Relaxed crystal structures

CuGaI4 (I-4), relaxed in r2SCAN:
{"group": "I-4", "cell": {"a": 6.303, "c": 11.428}, "sites": [["Cu", "2a", 0, 0, 0], ["Ga", "2c", 0, 0.5, 0.25], ["I", "8g", 0.2357, 0.2571, 0.1226]]}

AgGaCl4 (P-42c), relaxed in r2SCAN:
{"group": "P-42c", "cell": {"a": 5.809, "c": 10.65}, "sites": [["Ag", "2e", 0, 0, 0], ["Ga", "2b", 0.5, 0, 0.25], ["Cl", "8n", 0.2305, 0.2898, 0.6344]]}

CuInCl4 (P-42c), relaxed in r2SCAN:
{"group": "P-42c", "cell": {"a": 5.449, "c": 10.802}, "sites": [["Cu", "2e", 0, 0, 0], ["In", "2b", 0.5, 0, 0.25], ["Cl", "8n", 0.2506, 0.2456, 0.6208]]}

AuGaCl4 (P-42c), relaxed in r2SCAN:
{"group": "P-42c", "cell": {"a": 5.7, "c": 10.662}, "sites": [["Au", "2e", 0, 0, 0], ["Ga", "2b", 0.5, 0, 0.25], ["Cl", "8n", 0.2371, 0.2867, 0.6349]]}

CuGaBr4 (P-42c), relaxed in r2SCAN:
{"group": "P-42c", "cell": {"a": 5.782, "c": 10.618}, "sites": [["Cu", "2e", 0, 0, 0], ["Ga", "2b", 0.5, 0, 0.25], ["Br", "8n", 0.2392, 0.2647, 0.6242]]}

CuGaBr4 (P-42c), relaxed in r2SCAN:
{"group": "P-42c", "cell": {"a": 5.696, "c": 10.764}, "sites": [["Ga", "2e", 0, 0, 0], ["Cu", "2b", 0.5, 0, 0.25], ["Br", "8n", 0.2445, 0.244, 0.6214]]}

CuGaBr4 (I-4), relaxed in r2SCAN:
{"group": "I-4", "cell": {"a": 5.804, "c": 10.614}, "sites": [["Cu", "2a", 0, 0, 0], ["Ga", "2c", 0, 0.5, 0.25], ["Br", "8g", 0.237, 0.2635, 0.1246]]}
